Relaxed structures from a DFT study of interstitial H near the interface of amorphous Al2O3 on amorphous InGa3Zn2O8

They can include metastable forms and reference structures, such as a clean host or a free molecule. Learned potentials proposed many of the starting structures, and made any amorphous part.

A periodic cell (Al104Ga60HIn20O316Zn40, charge -1), relaxed in HSE06:
541
Lattice="11 11 0 -11 11 0 0 0 25.3497" pbc="T T T"
Ga -2.639 3.922 0.201
O -3.157 9.359 0.212
O 7.846 9.362 0.217
Ga -2.639 14.938 0.211
O 0.27 9.886 0.253
O 0.268 20.888 0.269
In 2.522 3.887 0.414
In 2.519 14.887 0.384
O -5.41 7.168 0.66
O 5.579 7.191 0.669
Zn -3.515 11.302 0.711
Zn 7.502 11.305 0.695
Zn -7.419 11.675 0.688
Zn 3.579 11.68 0.675
Ga -1.434 9.079 0.903
Ga 5.531 16.229 0.947
Ga -1.437 20.085 0.919
Ga 3.448 7.332 0.983
Ga -5.466 16.244 0.951
Ga 3.448 18.317 0.972
O -2.064 5.477 1.119
O 3.676 5.458 1.122
O 3.673 16.448 1.104
O -2.087 16.495 1.149
In -0.034 6.186 1.225
O 1.508 7.705 1.164
O -5.226 14.178 1.213
O 5.767 14.181 1.186
In -0.05 17.191 1.249
O 1.506 18.703 1.175
O -2.026 2.843 1.577
Zn -0.081 2.869 1.628
O -2.001 13.861 1.565
Zn -0.062 13.865 1.627
O 0.325 0.984 1.716
O 3.273 10.115 1.742
O 0.337 11.978 1.692
O -8.031 13.298 1.693
O 2.941 13.304 1.674
O -7.729 10.109 1.756
Zn -9.57 9.669 1.878
Zn 1.432 9.671 1.866
O -2.044 10.527 2.128
O 8.95 10.542 2.137
O -4.75 11.35 2.229
O 6.252 11.355 2.195
O 0.721 4.467 2.312
O -1.149 7.794 2.3
O 0.694 15.476 2.34
O -1.165 18.808 2.325
Ga 6.018 13.104 2.612
Zn -2.724 6.396 2.732
O -7.06 7.792 2.74
Ga -4.984 13.105 2.657
O -5.024 5.511 2.778
O 3.921 7.813 2.764
O -5.025 16.544 2.775
Zn -2.749 17.408 2.772
O -3.771 7.98 3.088
O 7.218 8.005 3.134
Ga -0.713 11.37 3.083
Ga 10.264 11.394 3.109
Zn -2.302 14.699 3.233
Zn -2.313 3.652 3.261
Ga -5.398 7.277 3.38
Ga 5.587 7.296 3.395
Ga -7.141 9.861 3.462
Ga 3.824 9.868 3.46
In -3.731 9.982 3.473
In 7.254 10.015 3.478
Ga -8.156 13.018 3.485
Ga 2.795 13.027 3.462
O 0.361 9.831 3.565
O 0.344 20.846 3.576
O 4.623 13.55 3.85
O 0.912 6.731 3.853
Ga -0.32 8.08 3.94
O 7.269 13.447 3.918
O -6.351 13.55 3.918
O -3.681 13.476 3.888
Zn -6.276 15.589 3.862
Zn 4.747 15.599 3.912
O 0.879 17.742 3.871
Ga 1.214 4.814 4.047
Ga -0.346 19.096 3.965
O 2.848 11.358 4.132
Ga 1.203 15.827 4.069
O -8.092 11.349 4.157
O -0.995 12.786 4.239
Zn 2.757 18.105 4.227
O -1.023 1.827 4.272
O -2.322 5.231 4.268
Zn 2.766 7.127 4.301
O -2.319 16.241 4.304
O -5.587 9.65 4.406
O 5.389 9.726 4.4
O 1.726 2.933 4.577
O 3.037 5.2 4.589
O 1.698 13.937 4.585
O 3.039 16.195 4.575
O -8.068 8.865 4.973
O 2.92 8.912 5.017
O -2.43 10.65 4.968
O 8.589 10.672 4.961
Zn -9.421 10.295 5.053
Zn 1.567 10.343 5.105
Ga -2.719 12.501 5.14
O -5.881 7.121 5.188
O 5.085 7.197 5.204
Ga 8.275 12.518 5.206
O -5.148 15.334 5.511
O -0.987 8.025 5.617
Ga 5.436 13.462 5.555
O 5.889 15.256 5.611
Ga -5.57 13.547 5.705
O -0.964 19.109 5.67
O 0.454 4.696 5.773
Zn -0.299 13.882 5.806
O 0.464 15.724 5.803
Zn -0.261 2.84 5.863
Ga -6.461 8.743 5.984
Ga 4.559 8.836 5.991
O -4.419 12.146 6.041
O 6.591 12.145 6.071
In -3.183 4.951 6.165
In -3.207 15.878 6.199
O -2.221 13.807 6.423
O -2.268 2.856 6.486
In 2.392 3.945 6.493
Zn 4.879 5.831 6.521
In 2.355 14.867 6.51
Zn 4.781 16.789 6.523
Zn -0.264 6.347 6.577
Zn -0.255 17.39 6.625
In -1.882 9.566 6.718
In 9.029 9.582 6.735
O 0.58 10.298 6.702
O 4.007 13.474 6.728
O -10.021 10.554 6.792
O -7.081 13.328 6.796
O -6.539 10.368 6.974
O 4.484 10.448 6.992
O -3.909 9.151 7.239
Ga -4.756 10.767 7.236
O 7.044 9.201 7.258
Zn -8.672 11.892 7.321
O 1.046 2.476 7.409
O -1.84 5.731 7.445
Ga 6.248 10.845 7.367
O 1.324 7.07 7.475
O 0.892 13.477 7.458
O -1.808 16.644 7.455
O 1.231 18.258 7.5
O 3.55 5.105 7.676
O -4.683 5.873 7.723
O 3.397 16.166 7.672
O -4.582 17.014 7.716
O -6.731 7.989 7.782
O 4.219 8.061 7.811
Ga 0.864 8.759 7.789
Zn 1.464 11.617 7.791
Ga 0.948 20.003 7.815
O 8.889 11.3 8.046
O -4.655 14.314 7.95
O -2.012 11.25 8.086
Ga 4.424 12.957 8.429
In -2.984 13.112 8.359
O -0.88 8.814 8.468
Ga -6.222 13.097 8.516
In 8.096 13.217 8.493
O -0.828 20.069 8.525
Zn 2.79 17.78 8.635
Zn 2.91 6.668 8.681
Ga 3.844 9.799 8.686
O -4.789 11.881 8.736
O 6.118 12.215 8.667
In -4.793 7.76 8.795
In 6.173 7.835 8.829
Ga -7.042 9.778 8.752
O 2.016 9.574 8.922
O 3.135 11.782 8.898
O -7.58 11.796 8.961
O -8.82 9.441 9.056
Ga -5.202 15.789 9.085
Ga 5.65 15.792 9.146
Ga 0.472 2.653 9.182
Zn -2.069 5.096 9.233
Ga 0.275 13.786 9.214
O -3.736 3.947 9.303
Zn -2.14 16.25 9.271
O -1.246 3.198 9.473
O -1.497 14.245 9.463
O 5.469 9.739 9.633
O 4.487 14.347 9.625
Ga 9.684 10.941 9.74
O 1.683 3.911 9.836
O -5.521 9.514 9.78
Ga -1.388 10.952 9.825
O 0.242 11.941 9.763
O 1.566 14.964 9.828
O 0.281 0.908 9.867
O 4.91 6.29 9.938
Ga -1.46 7.889 9.931
O -6.337 14.353 9.854
H -3.712 15.773 9.936
Ga -1.422 19.013 9.944
O -6.038 6.257 10.013
O -3.165 7.258 9.98
O -3.144 18.442 9.984
O -0.805 6.237 10.314
Zn -8.989 11.102 10.257
O -0.803 17.335 10.298
Zn 1.93 11.113 10.385
Zn 6.328 11.274 10.543
O 8.252 12.006 10.523
Zn -4.705 11.114 10.605
O -2.768 11.997 10.593
O 2.22 6.921 10.66
O 2.26 17.927 10.694
Ga 3.064 14.378 10.8
Ga 3.151 3.352 10.854
O -1.183 9.468 10.996
O -1.159 20.525 11.04
In 0.837 5.384 11.158
In 0.814 16.463 11.181
O 2.973 9.837 11.345
O -8.014 9.883 11.409
In -1.83 2.591 11.624
O -8.499 12.79 11.59
O 2.466 12.796 11.554
Ga 4.404 6.394 11.722
In -1.88 13.586 11.674
Zn -3.188 17.328 11.717
Zn -3.208 6.298 11.751
Ga 4.374 17.412 11.754
Ga 2.218 8.309 11.921
O -0.049 14.571 11.945
Ga 2.232 19.358 11.936
O 0.004 3.538 11.984
O 3.521 15.681 12.038
O 3.517 4.717 12.075
O -5.629 12.002 12.084
O 5.352 12.037 12.056
O -2.739 4.465 12.164
O -2.743 15.481 12.195
O -4.955 6.911 12.434
O 6.063 6.934 12.386
Zn 3.717 11.165 12.534
Zn -7.329 11.241 12.557
Ga 1.087 1.577 12.815
Ga 1.113 12.565 12.847
O -0.701 1.134 12.866
Ga -1.143 9.082 12.852
O -0.673 12.126 12.858
Ga -1.134 20.106 12.871
O 3.515 7.5 12.998
O -2.506 7.838 12.962
O 0.645 8.326 12.999
O 3.492 18.495 13.028
O -2.495 18.847 12.973
O 0.644 19.323 13.005
O 0.638 5.645 13.274
O 0.63 16.648 13.284
Ga -4.789 12.86 13.424
Ga 6.204 12.878 13.409
Ga -4.266 8.24 13.544
Ga 6.743 8.244 13.535
O 2.015 11.096 13.54
O -9.037 11.112 13.563
O -2.947 13.118 13.638
O 8.039 13.13 13.622
Al 0.068 4.057 13.691
O -4.985 14.671 13.682
O 6.006 14.688 13.663
Al 0.039 15.059 13.662
Al -3.149 4.081 13.836
Zn 4.149 4.172 13.776
O -4.399 10.032 13.803
O 6.569 10.037 13.786
Zn 4.137 15.171 13.763
Al -3.159 15.095 13.86
O 1.296 2.869 14.092
O 1.284 13.889 14.078
Al 0.729 7.049 14.271
Al 0.727 18.056 14.282
O -1.264 10.026 14.429
O 9.736 10.033 14.452
O -1.428 4.037 14.616
Ga -1.53 11.95 14.597
Ga 9.467 11.962 14.594
O -1.433 15.039 14.62
O -3.473 5.6 14.8
Al 3.766 7.505 14.833
O -3.478 16.609 14.815
Al -7.243 7.509 14.86
O 4.239 5.719 15.042
O 4.232 16.715 15.037
O -5.196 7.617 15.113
O 5.806 7.62 15.101
O -7.605 9.316 15.115
O 3.404 9.308 15.103
O -5.451 12.365 15.134
O 5.531 12.369 15.111
Al -8.961 10.495 15.175
Al 2.051 10.488 15.171
O 2.117 6.785 15.266
O -0.641 7.285 15.319
Al -4.491 10.844 15.33
Al 6.499 10.852 15.315
O 2.108 17.781 15.283
O -0.641 18.287 15.334
O 3.335 3.44 15.506
O 3.324 14.439 15.498
Al -5.091 5.794 15.627
Al -5.092 16.803 15.646
Al -2.198 6.494 15.737
Al -2.2 17.502 15.749
O -0.427 1.911 15.914
Al 1.482 2.522 15.857
Al 2.592 5.13 15.895
Al -1.009 8.998 15.932
O -2.897 11.376 15.919
O 8.087 11.391 15.907
O -0.425 12.911 15.903
Al 1.477 13.53 15.853
Al 2.588 16.129 15.899
Al -1.005 20.002 15.949
O 0.713 9.667 16.042
O 2.327 11.982 16.048
O 0.901 4.288 16.146
O -2.684 8.218 16.101
O -8.663 11.978 16.07
O -2.685 19.225 16.108
O 0.716 20.665 16.058
Al -6.168 13.705 16.177
Al 4.826 13.706 16.164
O 0.896 15.286 16.156
Al -1.111 3.576 16.406
Al -1.107 14.579 16.408
O -5.216 9.807 16.53
O 5.784 9.813 16.521
O -5.128 15.131 16.49
O 5.869 15.127 16.477
Al -4.358 8.217 16.742
Al 6.642 8.226 16.744
Al -6.884 9.375 16.748
Al 4.12 9.368 16.742
O -1.942 5.189 16.938
O -1.943 16.189 16.943
O -2.829 2.88 16.958
O -6.899 7.66 17.006
O 4.115 7.659 17.014
O -2.826 13.877 16.956
O -4.245 6.375 17.178
O -4.245 17.384 17.185
Al -3.61 4.425 17.36
Al -3.606 15.421 17.367
Al -2.936 12.218 17.483
Al 8.061 12.219 17.478
O 2.725 5.323 17.634
O 2.952 10.213 17.627
O 2.724 16.319 17.638
O -8.042 10.21 17.655
O -6.595 12.955 17.674
O 4.403 12.951 17.66
O 1.637 2.538 17.824
Al 1.204 9.629 17.777
O 1.636 13.534 17.819
Al 1.211 20.629 17.789
Al -8.224 12.038 17.933
Al 2.773 12.038 17.922
O -0.716 9.118 18.11
O -0.719 20.117 18.117
O -0.604 3.47 18.226
Al 1.262 4.356 18.225
Al 2.96 6.992 18.16
O 1.497 7.967 18.236
O -0.604 14.467 18.229
Al 1.258 15.355 18.227
Al 2.956 17.991 18.16
O 1.493 18.964 18.245
O -4.363 11.62 18.335
O 6.635 11.62 18.331
O -4.068 8.536 18.47
O 6.933 8.541 18.472
O -1.538 11.822 18.489
O 9.459 11.823 18.486
Al 0.024 1.814 18.559
O 0.209 5.748 18.57
O -10.022 11.205 18.61
O 0.98 11.204 18.603
Al 0.025 12.812 18.56
O 0.205 16.747 18.577
Al -3.657 6.834 18.935
Al -3.659 17.839 18.938
Al -1.436 5.067 18.954
Al -0.155 7.442 18.953
Al -1.439 16.067 18.962
Al -0.158 18.443 18.959
O -3.401 4.788 19.082
O -1.913 6.872 19.09
O -3.402 15.785 19.087
O -1.916 17.871 19.096
Al -5.762 12.553 19.217
Al 5.237 12.552 19.206
Al -1.439 10.253 19.341
Al 9.562 10.258 19.344
Al -4.525 10.063 19.394
Al 6.475 10.065 19.396
O -6.185 9.361 19.645
O 4.813 9.361 19.639
O -7.494 11.934 19.675
O 3.507 11.931 19.661
O 3.559 6.819 19.789
O 3.561 17.819 19.788
O 1.953 4.268 20.034
O 1.948 15.267 20.034
O -4.946 6.443 20.093
O 6.053 6.443 20.096
O -4.941 13.912 20.136
O 6.061 13.911 20.124
O -2.934 10.081 20.219
O 8.066 10.088 20.22
O 0.558 1.891 20.277
O 0.558 12.889 20.275
Al -9.929 11.149 20.492
Al 1.072 11.146 20.486
Al -4.769 15.701 20.523
Al 6.234 15.7 20.515
Al -6 7.837 20.636
Al 4.999 7.84 20.634
O -8.812 9.744 20.593
O 2.192 9.743 20.587
O -5.176 11.465 20.627
O 5.821 11.465 20.621
O -1.126 4.707 20.676
O 0.284 7.493 20.671
Al -7.135 10.463 20.678
Al 3.867 10.466 20.67
O -1.131 15.707 20.685
O 0.279 18.495 20.677
Al 3.024 5.489 20.794
O -0.47 10.317 20.778
Al 3.022 16.489 20.789
O -0.472 21.322 20.785
Al 1.402 3.059 21.215
Al 1.396 14.06 21.215
O 4.447 4.588 21.376
O 4.447 15.587 21.362
Al 0.144 5.823 21.526
Al 1.823 8.146 21.524
Al -4.339 12.822 21.485
Al 6.666 12.822 21.473
Al 0.142 16.825 21.532
Al 1.82 19.147 21.529
O -4.655 8.603 21.59
O 6.347 8.607 21.582
O 1.902 6.254 21.916
O -7.318 8.231 21.879
O 3.684 8.228 21.879
Al -3.297 9.579 21.882
Al 7.705 9.581 21.882
O 1.903 17.254 21.915
O -3.731 4.874 22.025
O -2.666 13.347 21.983
O 8.338 13.348 21.97
O -3.734 15.877 22.032
Al -2.042 4.221 22.137
Al -2.05 15.216 22.143
O -8.238 13.449 22.242
O 2.761 13.447 22.23
O -9.903 11.381 22.29
O 1.095 11.379 22.283
O 0.517 3.999 22.382
O 0.518 15.003 22.387
O -6.996 10.945 22.479
O 4.005 10.946 22.469
Al -0.287 10.164 22.589
Al 4.212 14.379 22.634
Al -0.287 21.166 22.595
O -1.817 9.053 22.714
Al -6.789 14.382 22.653
O -1.818 20.055 22.72
O -1.127 6.03 22.76
O 7.198 11.102 22.845
O -5.301 13.444 22.848
O 5.702 13.446 22.832
O -1.122 17.038 22.769
O -3.805 11.096 22.851
O 0.899 8.811 23.027
Al -8.434 11.828 23.041
Al 2.566 11.827 23.029
O 0.895 19.811 23.037
Al -4.358 5.766 23.429
O -5.923 6.399 23.377
O 5.079 6.402 23.39
Al -4.357 16.768 23.437
Al -1.676 7.467 23.533
Al -6.715 7.915 23.474
Al 4.287 7.919 23.475
Al -5.538 10.813 23.515
Al 5.463 10.819 23.505
Al -2.484 12.353 23.467
Al 8.525 12.362 23.457
Al -1.676 18.472 23.544
O -1.672 3.764 23.927
O -0.978 11.473 23.864
O 10.022 11.473 23.87
O -1.68 14.781 23.934
O -3.348 7.107 24.017
O -3.349 18.11 24.025
Al 0.094 3.969 24.051
O -5.547 9.148 24.127
O 5.459 9.156 24.119
Al 0.085 14.981 24.054
O -6.903 14.47 24.416
O 4.096 14.473 24.394
O 2.962 8.024 24.631
O 2.956 19.015 24.63
O -8.843 11.552 24.696
O 2.158 11.553 24.684
O -4.317 4.579 24.814
Al 1.126 8.379 24.767
Al -5.245 13.587 24.778
Al 5.756 13.593 24.753
O -4.32 15.587 24.828
Al 1.121 19.376 24.777
O -5.825 11.85 24.914
O 5.17 11.86 24.898
O -3.429 12.904 24.866
O 7.574 12.91 24.856
O 0.567 2.589 25.047
O 0.969 5.146 25.005
O -0.667 7.698 24.975
Al -4.358 8.187 25.036
Al 6.64 8.196 25.039
O 0.574 13.595 25.034
O 0.952 16.154 25.021
O -0.673 18.702 24.992
Al 0.44 0.745 25.206
Al 0.442 11.746 25.19
